Relaxed structures: Gd on ZnSe(110)

The contact is strained to fit the semiconductor's face, in one or more orientations, and the learned potential PET-MAD chose the terminations. DFT then relaxed each cell, with the semiconductor's middle held.

A periodic cell with two interfaces (Gd46Se65Zn56), relaxed in r2SCAN:
167
Lattice="-8.0145 5.6671 0 -4.0073 -11.3342 0 -0.6637 -0.3634 36.8852" pbc="T T T"
Zn -6.011 -8.501 0
Se -8.014 -7.084 0
Se -4.007 -7.084 0
Zn -10.018 -2.834 0
Zn -6.011 -2.834 0
Zn -2.004 -2.834 0
Se -8.014 -1.417 0
Se -4.007 -1.417 0
Zn -6.011 2.834 0
Se -8.014 4.25 0
Se -6.011 -9.918 2.004
Zn -12.022 -5.667 2.004
Zn -8.014 -5.667 2.004
Zn -4.007 -5.667 2.004
Se -10.018 -4.25 2.004
Se -6.011 -4.25 2.004
Se -2.004 -4.25 2.004
Zn -8.014 0 2.004
Zn -4.007 0 2.004
Se -6.011 1.417 2.004
Zn -6.011 -8.501 4.007
Se -8.014 -7.084 4.007
Se -4.007 -7.084 4.007
Zn -10.018 -2.834 4.007
Zn -6.011 -2.834 4.007
Zn -2.004 -2.834 4.007
Se -8.014 -1.417 4.007
Se -4.007 -1.417 4.007
Zn -6.011 2.834 4.007
Se -8.015 4.25 4.007
Se -6.011 -9.917 6.011
Zn -12.022 -5.667 6.011
Zn -8.014 -5.667 6.011
Zn -4.007 -5.667 6.011
Se -10.018 -4.25 6.011
Se -6.011 -4.25 6.011
Se -2.004 -4.25 6.011
Zn -8.014 0 6.011
Zn -4.007 0 6.011
Se -6.011 1.417 6.011
Se -8.013 4.195 7.818
Zn -6.019 -2.864 7.902
Se -7.985 -1.48 7.922
Zn -5.916 2.982 7.902
Se -7.866 -7.121 7.964
Zn -2.113 -2.672 8.028
Zn -5.86 -8.58 8.067
Zn -10.046 -2.874 8.089
Se -4.165 -1.291 8.089
Se -3.97 -7.046 8.182
Gd -6.273 0.03 9.722
Se -6.289 -4.283 9.898
Se -6.05 -9.912 10.236
Se -9.866 -4.294 10.216
Se -5.974 2.786 10.504
Gd -7.906 5.174 10.45
Se -1.96 -2.409 10.633
Zn -4.522 -6.176 10.693
Gd -7.923 -6.48 10.769
Se -8.901 0.021 10.779
Gd -4.483 -3.2 11.679
Gd -8.153 -2.561 11.758
Zn -5.651 -0.741 12.547
Gd -5.004 -8.698 12.592
Gd -7.911 2.095 12.594
Gd -2.767 -0.34 12.651
Gd -2.635 -5.872 13.009
Zn -5.607 -5.926 13.277
Zn -4.78 1.773 13.36
Se -7.898 5.004 13.403
Zn -7.512 -7.469 13.671
Se -10.445 -2.886 13.73
Zn -6.667 -3.779 13.885
Se -2.457 -3.177 13.886
Se -7.901 -0.426 13.952
Gd -5.555 -0.154 15.598
Gd -6.148 3.338 15.671
Gd -11.214 -4.696 15.821
Gd -4.509 -3.665 15.752
Gd -6.823 -9.268 15.862
Gd -4.191 -7.096 15.853
Gd -8.498 -2.444 15.851
Gd -1.623 -1.347 15.936
Gd -7.529 -5.719 16.076
Gd -9.114 1.012 16.138
Gd -6.317 -2.175 18.477
Gd -3.518 0.101 18.638
Gd -2.681 -3.267 18.735
Gd -7.504 4.58 18.669
Gd -5.465 -5.657 18.756
Gd -10.02 -1.024 18.834
Gd -4.71 -9.157 18.902
Gd -9.068 -4.316 18.876
Gd -8.239 -7.94 18.965
Gd -7.162 1.114 18.966
Gd -4.914 -3.525 21.292
Gd -1.637 -1.297 21.275
Gd -5.112 -0.38 21.547
Gd -8.154 -2.05 21.646
Gd -3.976 -6.88 21.715
Gd -7.518 -5.765 21.679
Gd -6.292 3.014 21.796
Gd -10.96 -4.57 21.899
Gd -6.575 -9.302 21.954
Gd -9.555 1.217 21.976
Zn -3.441 -2.272 23.409
Zn -7.288 0.36 23.547
Se -1.064 0.213 23.701
Se -9.567 -6.29 23.775
Se -10.175 -2.26 23.771
Se -4.806 1.402 23.778
Se -6.081 -7.063 23.876
Zn -6.179 -2.222 23.906
Gd -4.71 -4.624 24.785
Gd -8.48 3.112 24.773
Gd -8.369 -4.096 25.074
Gd -4.468 -8.91 25.275
Gd -8.7 -8.033 25.891
Gd -9.156 -0.433 25.947
Gd -4.729 -0.613 25.991
Se -2.573 -3.637 26.441
Se -6.823 1.233 26.706
Se -6.723 -10.013 26.777
Zn -11.275 -6.579 26.851
Zn -4.206 -6.393 27.023
Se -6.536 -5.014 27.01
Se -10.45 -4.272 26.953
Se -8.609 -1.623 28.707
Se -8.769 -7.44 28.802
Zn -6.673 -3.249 28.783
Se -4.731 -1.703 28.771
Zn -6.8 -8.881 28.917
Zn -2.686 -3.049 28.917
Zn -6.748 2.444 28.919
Se -8.663 3.973 28.887
Zn -10.539 -3.058 29.046
Se -4.682 -7.583 29.063
Zn -8.678 -6.031 30.874
Zn -4.671 -6.031 30.874
Se -10.682 -4.614 30.874
Se -6.675 -4.614 30.874
Se -2.667 -4.614 30.874
Zn -8.678 -0.363 30.874
Zn -4.671 -0.363 30.874
Zn -0.664 -0.363 30.874
Se -6.675 1.053 30.874
Se -2.667 1.053 30.874
Zn -6.675 -8.864 32.878
Se -8.678 -7.447 32.878
Se -4.671 -7.447 32.878
Zn -10.682 -3.197 32.878
Zn -6.675 -3.197 32.878
Zn -2.667 -3.197 32.878
Se -8.678 -1.78 32.878
Se -4.671 -1.78 32.878
Zn -6.675 2.47 32.878
Se -8.678 3.887 32.878
Zn -8.678 -6.031 34.882
Zn -4.671 -6.031 34.882
Se -10.682 -4.614 34.882
Se -6.675 -4.614 34.882
Se -2.667 -4.614 34.882
Zn -8.678 -0.363 34.882
Zn -4.671 -0.363 34.882
Zn -0.664 -0.363 34.882
Se -6.675 1.053 34.882
Se -2.667 1.053 34.882
